Relaxed crystal structures

V3ReB4 (Pmm2), relaxed in PBE:
{"group": "Pmm2", "cell": {"a": 3.067, "b": 2.99, "c": 8.116}, "sites": [["Re", "1a", 0, 0, 0.149], ["V", "1b", 0, 0.5, 0.8507], ["V", "1c", 0.5, 0, 0.6435], ["V", "1d", 0.5, 0.5, 0.3583], ["B", "1a", 0, 0, 0.4398], ["B", "1b", 0, 0.5, 0.5631], ["B", "1c", 0.5, 0, 0.9278], ["B", "1d", 0.5, 0.5, 0.0537]]}

V3WB4 (Pmm2), relaxed in PBE:
{"group": "Pmm2", "cell": {"a": 3.088, "b": 3.003, "c": 8.145}, "sites": [["W", "1a", 0, 0, 0.149], ["V", "1b", 0, 0.5, 0.8497], ["V", "1c", 0.5, 0, 0.6459], ["V", "1d", 0.5, 0.5, 0.3589], ["B", "1a", 0, 0, 0.442], ["B", "1b", 0, 0.5, 0.565], ["B", "1c", 0.5, 0, 0.9294], ["B", "1d", 0.5, 0.5, 0.0549]]}

V5Re2B8 (Immm), relaxed in PBE:
{"group": "Immm", "cell": {"a": 3.06, "b": 29.68, "c": 2.995}, "sites": [["V", "2a", 0, 0, 0], ["V", "4h", 0, 0.0826, 0.5], ["Re", "4h", 0, 0.36, 0.5], ["V", "4g", 0, 0.2786, 0], ["B", "4g", 0, 0.4709, 0], ["B", "4h", 0, 0.4395, 0.5], ["B", "4h", 0, 0.1659, 0.5], ["B", "4g", 0, 0.2005, 0]]}

V3OsB4 (Pmm2), relaxed in PBE:
{"group": "Pmm2", "cell": {"a": 3.169, "b": 2.944, "c": 8.002}, "sites": [["Os", "1a", 0, 0, 0.149], ["V", "1b", 0, 0.5, 0.8571], ["V", "1c", 0.5, 0, 0.646], ["V", "1d", 0.5, 0.5, 0.3636], ["B", "1a", 0, 0, 0.4401], ["B", "1b", 0, 0.5, 0.5669], ["B", "1c", 0.5, 0, 0.933], ["B", "1d", 0.5, 0.5, 0.0621]]}

V2CrReB4 (Pmm2), relaxed in PBE:
{"group": "Pmm2", "cell": {"a": 3.036, "b": 2.973, "c": 8.09}, "sites": [["Re", "1a", 0, 0, 0.149], ["V", "1b", 0, 0.5, 0.8494], ["Cr", "1c", 0.5, 0, 0.644], ["V", "1d", 0.5, 0.5, 0.3612], ["B", "1a", 0, 0, 0.4437], ["B", "1b", 0, 0.5, 0.5659], ["B", "1c", 0.5, 0, 0.925], ["B", "1d", 0.5, 0.5, 0.0526]]}
